Relaxed structures: Ba4As2HBr

Biaxial strain was applied to Ba4As2HBr in the (0001) plane. Positive strain is tensile. Indices refer to the conventional cell of the ordered crystal (R-3m). The atoms and the rest of the lattice relaxed, so that the only stress is the imposed one.

Ba4As2HBr (R-3m), relaxed in r2SCAN+D4:
{"group": "R-3m", "cell": {"a": 4.745, "c": 43.435}, "sites": [["As", "6c", 0, 0, 0.2571], ["Ba", "6c", 0, 0, 0.1157], ["Ba", "6c", 0, 0, 0.3702], ["Br", "3b", 0, 0, 0.5], ["H", "3a", 0, 0, 0]]}

Ba4As2HBr (R-3m), relaxed in HSE06:
{"group": "R-3m", "cell": {"a": 4.744, "c": 44.163}, "sites": [["As", "6c", 0, 0, 0.2568], ["Ba", "6c", 0, 0, 0.1155], ["Ba", "6c", 0, 0, 0.3712], ["Br", "3b", 0, 0, 0.5], ["H", "3a", 0, 0, 0]]}

Ba4As2HBr (R-3m), -1.5% biaxial strain in the (0001) plane, relaxed in r2SCAN:
{"group": "R-3m", "cell": {"a": 4.686, "c": 44.449}, "sites": [["As", "6c", 0, 0, 0.2569], ["Ba", "6c", 0, 0, 0.1157], ["Ba", "6c", 0, 0, 0.3706], ["Br", "3b", 0, 0, 0.5], ["H", "3a", 0, 0, 0]]}

Ba4As2HBr (R-3m), -1.5% biaxial strain in the (0001) plane, relaxed in PBEsol:
{"group": "R-3m", "cell": {"a": 4.639, "c": 42.845}, "sites": [["As", "6c", 0, 0, 0.2583], ["Ba", "6c", 0, 0, 0.1154], ["Ba", "6c", 0, 0, 0.3683], ["Br", "3b", 0, 0, 0.5], ["H", "3a", 0, 0, 0]]}

Ba4As2HBr (R-3m), -1.5% biaxial strain in the (0001) plane, relaxed in r2SCAN+D4:
{"group": "R-3m", "cell": {"a": 4.674, "c": 44.391}, "sites": [["As", "6c", 0, 0, 0.2565], ["Ba", "6c", 0, 0, 0.1161], ["Ba", "6c", 0, 0, 0.3709], ["Br", "3b", 0, 0, 0.5], ["H", "3a", 0, 0, 0]]}

Ba4As2HBr (R-3m), -1.5% biaxial strain in the (0001) plane, relaxed in HSE06:
{"group": "R-3m", "cell": {"a": 4.672, "c": 44.983}, "sites": [["As", "6c", 0, 0, 0.2563], ["Ba", "6c", 0, 0, 0.1157], ["Ba", "6c", 0, 0, 0.3717], ["Br", "3b", 0, 0, 0.5], ["H", "3a", 0, 0, 0]]}

Ba4As2HBr (R-3m), +1.5% biaxial strain in the (0001) plane, relaxed in r2SCAN:
{"group": "R-3m", "cell": {"a": 4.828, "c": 42.33}, "sites": [["As", "6c", 0, 0, 0.2586], ["Ba", "6c", 0, 0, 0.1147], ["Ba", "6c", 0, 0, 0.3684], ["Br", "3b", 0, 0, 0.5], ["H", "3a", 0, 0, 0]]}

Ba4As2HBr (R-3m), +1.5% biaxial strain in the (0001) plane, relaxed in PBEsol:
{"group": "R-3m", "cell": {"a": 4.781, "c": 40.125}, "sites": [["As", "6c", 0, 0, 0.2612], ["Ba", "6c", 0, 0, 0.1137], ["Ba", "6c", 0, 0, 0.3647], ["Br", "3b", 0, 0, 0.5], ["H", "3a", 0, 0, 0]]}

Ba4As2HBr (R-3m), +1.5% biaxial strain in the (0001) plane, relaxed in r2SCAN+D4:
{"group": "R-3m", "cell": {"a": 4.816, "c": 42.346}, "sites": [["As", "6c", 0, 0, 0.258], ["Ba", "6c", 0, 0, 0.1153], ["Ba", "6c", 0, 0, 0.3691], ["Br", "3b", 0, 0, 0.5], ["H", "3a", 0, 0, 0]]}

Ba4As2HBr (R-3m), +1.5% biaxial strain in the (0001) plane, relaxed in HSE06:
{"group": "R-3m", "cell": {"a": 4.815, "c": 43.195}, "sites": [["As", "6c", 0, 0, 0.2576], ["Ba", "6c", 0, 0, 0.115], ["Ba", "6c", 0, 0, 0.3702], ["Br", "3b", 0, 0, 0.5], ["H", "3a", 0, 0, 0]]}

Ba4As2HBr (R-3m), +3% biaxial strain in the (0001) plane, relaxed in r2SCAN:
{"group": "R-3m", "cell": {"a": 4.9, "c": 40.949}, "sites": [["As", "6c", 0, 0, 0.2602], ["Ba", "6c", 0, 0, 0.1138], ["Ba", "6c", 0, 0, 0.3666], ["Br", "3b", 0, 0, 0.5], ["H", "3a", 0, 0, 0]]}

Ba4As2HBr (R-3m), +3% biaxial strain in the (0001) plane, relaxed in PBEsol:
{"group": "R-3m", "cell": {"a": 4.851, "c": 38.931}, "sites": [["As", "6c", 0, 0, 0.2622], ["Ba", "6c", 0, 0, 0.1131], ["Ba", "6c", 0, 0, 0.3635], ["Br", "3b", 0, 0, 0.5], ["H", "3a", 0, 0, 0]]}

Ba4As2HBr (R-3m), +3% biaxial strain in the (0001) plane, relaxed in r2SCAN+D4:
{"group": "R-3m", "cell": {"a": 4.887, "c": 41.11}, "sites": [["As", "6c", 0, 0, 0.2591], ["Ba", "6c", 0, 0, 0.1146], ["Ba", "6c", 0, 0, 0.3677], ["Br", "3b", 0, 0, 0.5], ["H", "3a", 0, 0, 0]]}

Ba4As2HBr (R-3m), +3% biaxial strain in the (0001) plane, relaxed in HSE06:
{"group": "R-3m", "cell": {"a": 4.886, "c": 41.878}, "sites": [["As", "6c", 0, 0, 0.2591], ["Ba", "6c", 0, 0, 0.1141], ["Ba", "6c", 0, 0, 0.3685], ["Br", "3b", 0, 0, 0.5], ["H", "3a", 0, 0, 0]]}

Ba4As2HBr (R-3m), +3% biaxial strain in the (0001) plane, other dimensions held, relaxed in r2SCAN:
{"group": "R-3m", "cell": {"a": 4.9, "c": 43.496}, "sites": [["As", "6c", 0, 0, 0.2571], ["Ba", "6c", 0, 0, 0.1151], ["Ba", "6c", 0, 0, 0.371], ["Br", "3b", 0, 0, 0.5], ["H", "3a", 0, 0, 0]]}

Ba4As2HBr (R-3m), +3% biaxial strain in the (0001) plane, other dimensions held, relaxed in PBEsol:
{"group": "R-3m", "cell": {"a": 4.851, "c": 41.505}, "sites": [["As", "6c", 0, 0, 0.2596], ["Ba", "6c", 0, 0, 0.114], ["Ba", "6c", 0, 0, 0.3675], ["Br", "3b", 0, 0, 0.5], ["H", "3a", 0, 0, 0]]}

Ba4As2HBr (R-3m), +3% biaxial strain in the (0001) plane, other dimensions held, relaxed in r2SCAN+D4:
{"group": "R-3m", "cell": {"a": 4.887, "c": 43.434}, "sites": [["As", "6c", 0, 0, 0.2571], ["Ba", "6c", 0, 0, 0.1152], ["Ba", "6c", 0, 0, 0.3709], ["Br", "3b", 0, 0, 0.5], ["H", "3a", 0, 0, 0]]}

Ba4As2HBr (R-3m), +3% biaxial strain in the (0001) plane, other dimensions held, relaxed in HSE06:
{"group": "R-3m", "cell": {"a": 4.886, "c": 44.172}, "sites": [["As", "6c", 0, 0, 0.2564], ["Ba", "6c", 0, 0, 0.1152], ["Ba", "6c", 0, 0, 0.3723], ["Br", "3b", 0, 0, 0.5], ["H", "3a", 0, 0, 0]]}
